Relaxed structures: Fm-3m LiH(100) on Fd-3m Si(100)

9 cells of LiH(100) on 5 of Si(100), with [01-1] along [01-3]; the film is strained by +1.4% and +1.4% in the plane and −0.5% along its normal. The learned potential PET-MAD placed the film on the substrate, for up to three pairs of terminations. DFT then relaxed up to 6 Å on each side of the interface, with the rest of the substrate held and the rest of the film rigid, and the same atoms of each slab alone.

The interface (91 H, 81 Li and 85 Si atoms), relaxed in r2SCAN+rVV10:
257
Lattice="3.8403 7.6806 0 -7.6806 3.8403 0 0 0 56" pbc="T T F"
H -1.918 1.659 7.382
H -5.758 5.5 7.382
H -1.918 5.5 7.382
H 1.923 5.5 7.382
H -1.918 9.34 7.382
H -5.766 3.691 8.532
H -1.926 3.691 8.532
H -5.766 7.531 8.532
H -1.926 7.531 8.532
H 1.915 7.531 8.532
Si -1.92 2.223 8.756
Si -5.761 6.063 8.756
Si -1.92 6.063 8.756
Si 1.92 6.063 8.756
Si -1.92 9.904 8.756
Si -0.001 1.895 10.047
Si -3.842 5.736 10.047
Si -0.001 5.736 10.047
Si -3.842 9.576 10.047
Si -0.001 9.576 10.047
Si -3.84 3.818 11.404
Si 0 3.818 11.404
Si -3.84 7.658 11.404
Si 0 7.658 11.404
Si -3.84 11.498 11.404
Si -5.761 3.842 12.76
Si -1.921 3.842 12.76
Si 1.92 3.842 12.76
Si -1.921 7.683 12.76
Si 1.92 7.683 12.76
Si -1.92 1.92 14.114
Si -5.76 5.76 14.114
Si -1.92 5.76 14.114
Si 1.92 5.76 14.114
Si -1.92 9.601 14.114
Si -3.84 1.92 15.472
Si 0 1.92 15.472
Si -3.84 5.76 15.472
Si 0 5.76 15.472
Si -3.84 9.601 15.472
Si 0 0 16.83
Si -3.84 3.84 16.83
Si 0 3.84 16.83
Si -3.84 7.681 16.83
Si 0 7.681 16.83
Si -5.76 3.84 18.188
Si -1.92 3.84 18.188
Si 1.92 3.84 18.188
Si -1.92 7.681 18.188
Si 1.92 7.681 18.188
Si -1.92 1.92 19.545
Si -5.76 5.76 19.545
Si -1.92 5.76 19.545
Si 1.92 5.76 19.545
Si -1.92 9.601 19.545
Si -3.84 1.92 20.903
Si 0 1.92 20.903
Si -3.84 5.76 20.903
Si 0 5.76 20.903
Si -3.84 9.601 20.903
Si 0 0 22.261
Si -3.84 3.84 22.261
Si 0 3.84 22.261
Si -3.84 7.681 22.261
Si 0 7.681 22.261
Si -5.76 3.84 23.619
Si -1.92 3.84 23.619
Si 1.92 3.84 23.619
Si -1.92 7.681 23.619
Si 1.92 7.681 23.619
Si -1.92 1.92 24.976
Si -5.76 5.76 24.976
Si -1.92 5.76 24.976
Si 1.92 5.76 24.976
Si -1.92 9.601 24.976
Si -0.005 1.866 26.317
Si -3.845 1.997 26.332
Si 0.003 5.828 26.317
Si -3.83 9.508 26.321
Si -3.845 5.749 26.384
Si -0.009 3.845 27.569
Si -3.845 11.413 27.642
Si -0.003 7.785 27.666
Si -3.842 3.861 27.808
Si -3.815 7.639 27.788
Si 1.854 3.932 29.046
Si 1.918 7.654 28.987
Si -5.821 3.719 29.116
Si -1.819 3.821 29.056
Si -1.854 7.74 29.133
Si 0.954 1.924 29.801
Si -1.065 5.761 30.187
Si -1.307 1.873 30.251
Si 1.342 5.817 30.337
Si -2.082 9.573 30.643
H -3.615 9.542 30.659
H -1.51 5.742 31.678
Li -4.442 8.801 32.333
Li -3.949 2.437 32.63
Li -0.243 3.406 32.646
Li -1.562 7.644 32.575
H -3.51 6.998 32.742
Li -1.509 1.108 32.831
Li -6.704 3.835 32.772
H -4.795 4.393 32.834
Li -3.03 4.996 32.776
H 0.36 8.123 32.848
H -2.184 3.204 32.918
H 1.508 4.229 32.91
Li -5.445 6.252 32.913
Li 1.201 6.371 32.854
H 3.01 6.913 32.947
H 0.399 1.732 33.06
H -4.176 2.403 34.745
Li -3.482 6.982 34.735
H -1.571 7.554 34.705
Li -2.171 3.097 34.791
H -6.647 3.648 34.834
Li -4.787 4.319 34.797
Li 1.597 4.337 34.804
H -2.802 5.048 34.758
H 0.94 6.242 34.8
Li 2.992 6.871 34.818
Li 0.337 8.191 34.761
H -1.578 1.147 34.863
Li 0.341 1.784 34.877
H -0.311 3.743 34.871
H -5.386 6.269 34.851
H -4.088 8.839 34.865
Li -0.926 5.617 34.978
Li -2.218 9.464 34.954
Li -1.58 1.138 36.803
H 0.358 1.779 36.842
Li -4.106 2.426 36.82
H -2.222 3.077 36.824
Li -6.685 3.713 36.841
Li -0.285 3.691 36.838
H -4.756 4.34 36.81
H 1.629 4.35 36.836
Li -2.869 4.995 36.821
H -0.936 5.643 36.84
Li -5.393 6.273 36.806
Li 1.013 6.275 36.826
H -3.472 6.909 36.821
H 2.915 6.903 36.835
H 0.339 8.182 36.815
Li -4.145 8.812 36.823
H -2.189 9.458 36.838
Li -1.57 7.55 36.851
H -1.567 1.145 38.821
Li 0.353 1.785 38.821
H -4.127 2.425 38.821
Li -2.207 3.065 38.821
H -6.688 3.705 38.821
H -0.287 3.705 38.821
Li -4.767 4.345 38.821
Li 1.633 4.345 38.821
H -2.847 4.985 38.821
Li -0.927 5.625 38.821
H -5.407 6.265 38.821
H 0.993 6.265 38.821
Li -3.487 6.905 38.821
Li 2.913 6.905 38.821
H -1.567 7.545 38.821
Li 0.353 8.185 38.821
H -4.127 8.825 38.821
Li -2.207 9.465 38.821
Li -1.567 1.145 40.807
H 0.353 1.785 40.807
Li -4.127 2.425 40.807
H -2.207 3.065 40.807
Li -6.688 3.705 40.807
Li -0.287 3.705 40.807
H -4.767 4.345 40.807
H 1.633 4.345 40.807
Li -2.847 4.985 40.807
H -0.927 5.625 40.807
Li -5.407 6.265 40.807
Li 0.993 6.265 40.807
H -3.487 6.905 40.807
H 2.913 6.905 40.807
Li -1.567 7.545 40.807
H 0.353 8.185 40.807
Li -4.127 8.825 40.807
H -2.207 9.465 40.807
H -1.567 1.145 42.793
Li 0.353 1.785 42.793
H -4.127 2.425 42.793
Li -2.207 3.065 42.793
H -6.688 3.705 42.793
H -0.287 3.705 42.793
Li -4.767 4.345 42.793
Li 1.633 4.345 42.793
H -2.847 4.985 42.793
Li -0.927 5.625 42.793
H -5.407 6.265 42.793
H 0.993 6.265 42.793
Li -3.487 6.905 42.793
Li 2.913 6.905 42.793
H -1.567 7.545 42.793
Li 0.353 8.185 42.793
H -4.127 8.825 42.793
Li -2.207 9.465 42.793
Li -1.567 1.145 44.779
H 0.353 1.785 44.779
Li -4.127 2.425 44.779
H -2.207 3.065 44.779
Li -6.688 3.705 44.779
Li -0.287 3.705 44.779
H -4.767 4.345 44.779
H 1.633 4.345 44.779
Li -2.847 4.985 44.779
H -0.927 5.625 44.779
Li -5.407 6.265 44.779
Li 0.993 6.265 44.779
H -3.487 6.905 44.779
H 2.913 6.905 44.779
Li -1.567 7.545 44.779
H 0.353 8.185 44.779
Li -4.127 8.825 44.779
H -2.207 9.465 44.779
H -1.565 1.147 46.747
H -4.126 2.428 46.747
H -6.686 3.708 46.747
H -0.285 3.708 46.747
H -2.845 4.988 46.747
H -5.406 6.268 46.747
H 0.995 6.268 46.747
H -1.565 7.548 46.747
H -4.126 8.828 46.747
Li 0.354 1.787 46.752
Li -2.206 3.067 46.752
Li -4.766 4.347 46.752
Li 1.634 4.347 46.752
Li -0.926 5.627 46.752
Li -3.486 6.907 46.752
Li 2.914 6.907 46.752
Li 0.354 8.188 46.752
Li -2.206 9.468 46.752
Li -1.566 1.146 48.663
H 0.357 1.789 48.728
Li -4.126 2.426 48.663
H -2.203 3.069 48.728
Li -6.686 3.707 48.663
Li -0.286 3.707 48.663
H -4.764 4.349 48.728
H 1.637 4.349 48.728
Li -2.846 4.987 48.663
H -0.923 5.629 48.728
Li -5.406 6.267 48.663
Li 0.994 6.267 48.663
H -3.484 6.909 48.728
H 2.917 6.909 48.728
Li -1.566 7.547 48.663
H 0.357 8.189 48.728
Li -4.126 8.827 48.663
H -2.203 9.469 48.728

The strained slab of Fm-3m LiH(100) alone (81 H and 81 Li atoms), relaxed in r2SCAN+rVV10:
162
Lattice="3.8403 7.6806 0 -7.6806 3.8403 0 0 0 30.24" pbc="T T F"
Li -1.579 1.134 7.235
H 0.341 1.775 7.184
Li -4.14 2.415 7.235
H -2.22 3.055 7.184
Li -6.7 3.695 7.236
Li -0.3 3.695 7.236
H -4.781 4.335 7.183
H 1.62 4.335 7.183
Li -2.86 4.974 7.235
H -0.94 5.615 7.183
Li -5.42 6.255 7.235
Li 0.98 6.255 7.235
H -3.5 6.894 7.183
H 2.901 6.895 7.183
Li -1.58 7.535 7.235
H 0.34 8.175 7.184
Li -4.14 8.815 7.235
H -2.219 9.457 7.183
H -1.58 1.134 9.175
Li 0.34 1.774 9.169
H -4.14 2.415 9.175
Li -2.222 3.053 9.169
H -6.7 3.694 9.175
H -0.3 3.695 9.175
Li -4.781 4.335 9.169
Li 1.62 4.335 9.169
H -2.86 4.975 9.175
Li -0.941 5.615 9.168
H -5.42 6.255 9.174
H 0.98 6.255 9.175
Li -3.501 6.894 9.168
Li 2.899 6.895 9.168
H -1.58 7.534 9.175
Li 0.34 8.174 9.168
H -4.14 8.815 9.175
Li -2.221 9.455 9.169
Li -1.581 1.133 11.149
H 0.34 1.773 11.15
Li -4.141 2.413 11.149
H -2.22 3.053 11.15
Li -6.702 3.693 11.149
Li -0.3 3.694 11.147
H -4.78 4.333 11.15
H 1.62 4.334 11.15
Li -2.861 4.973 11.149
H -0.941 5.614 11.149
Li -5.421 6.253 11.149
Li 0.979 6.254 11.149
H -3.5 6.894 11.15
H 2.9 6.894 11.15
Li -1.582 7.533 11.149
H 0.34 8.174 11.15
Li -4.141 8.813 11.149
H -2.22 9.454 11.15
H -1.581 1.132 13.122
Li 0.339 1.772 13.122
H -4.141 2.412 13.122
Li -2.221 3.052 13.122
H -6.701 3.692 13.122
H -0.301 3.692 13.122
Li -4.781 4.332 13.122
Li 1.619 4.332 13.122
H -2.861 4.972 13.122
Li -0.941 5.612 13.122
H -5.421 6.252 13.122
H 0.979 6.252 13.122
Li -3.501 6.892 13.122
Li 2.899 6.892 13.122
H -1.581 7.532 13.122
Li 0.339 8.172 13.122
H -4.141 8.812 13.122
Li -2.221 9.453 13.122
Li -1.581 1.132 15.108
H 0.339 1.772 15.108
Li -4.141 2.412 15.108
H -2.221 3.052 15.108
Li -6.701 3.692 15.108
Li -0.301 3.692 15.108
H -4.781 4.332 15.108
H 1.619 4.332 15.108
Li -2.861 4.972 15.108
H -0.941 5.612 15.108
Li -5.421 6.252 15.108
Li 0.979 6.252 15.108
H -3.501 6.892 15.108
H 2.899 6.892 15.108
Li -1.581 7.532 15.108
H 0.339 8.172 15.108
Li -4.141 8.812 15.108
H -2.221 9.453 15.108
H -1.581 1.132 17.094
Li 0.339 1.772 17.094
H -4.141 2.412 17.094
Li -2.221 3.052 17.094
H -6.701 3.692 17.094
H -0.301 3.692 17.094
Li -4.781 4.332 17.094
Li 1.619 4.332 17.094
H -2.861 4.972 17.094
Li -0.941 5.612 17.094
H -5.421 6.252 17.094
H 0.979 6.252 17.094
Li -3.501 6.892 17.094
Li 2.899 6.892 17.094
H -1.581 7.532 17.094
Li 0.339 8.172 17.094
H -4.141 8.812 17.094
Li -2.221 9.453 17.094
Li -1.581 1.132 19.081
H 0.339 1.772 19.081
Li -4.141 2.412 19.081
H -2.221 3.052 19.081
Li -6.701 3.692 19.081
Li -0.301 3.692 19.081
H -4.781 4.332 19.081
H 1.619 4.332 19.081
Li -2.861 4.972 19.081
H -0.941 5.612 19.081
Li -5.421 6.252 19.081
Li 0.979 6.252 19.081
H -3.501 6.892 19.081
H 2.899 6.892 19.081
Li -1.581 7.532 19.081
H 0.339 8.172 19.081
Li -4.141 8.812 19.081
H -2.221 9.453 19.081
H -1.579 1.135 21.049
H -4.139 2.415 21.049
H -6.7 3.695 21.049
H -0.299 3.695 21.049
H -2.859 4.975 21.049
H -5.42 6.255 21.049
H 0.981 6.255 21.049
H -1.579 7.535 21.049
H -4.139 8.815 21.049
Li 0.34 1.774 21.053
Li -2.22 3.054 21.053
Li -4.78 4.335 21.053
Li 1.62 4.335 21.053
Li -0.94 5.615 21.053
Li -3.5 6.895 21.053
Li 2.9 6.895 21.053
Li 0.34 8.175 21.053
Li -2.22 9.455 21.053
Li -1.58 1.133 22.964
H 0.343 1.776 23.029
Li -4.14 2.414 22.964
H -2.217 3.056 23.029
Li -6.7 3.694 22.964
Li -0.3 3.694 22.964
H -4.777 4.336 23.029
H 1.623 4.336 23.029
Li -2.86 4.974 22.964
H -0.937 5.616 23.029
Li -5.42 6.254 22.964
Li 0.98 6.254 22.964
H -3.497 6.896 23.029
H 2.903 6.896 23.029
Li -1.58 7.534 22.964
H 0.343 8.176 23.029
Li -4.14 8.814 22.964
H -2.217 9.456 23.029
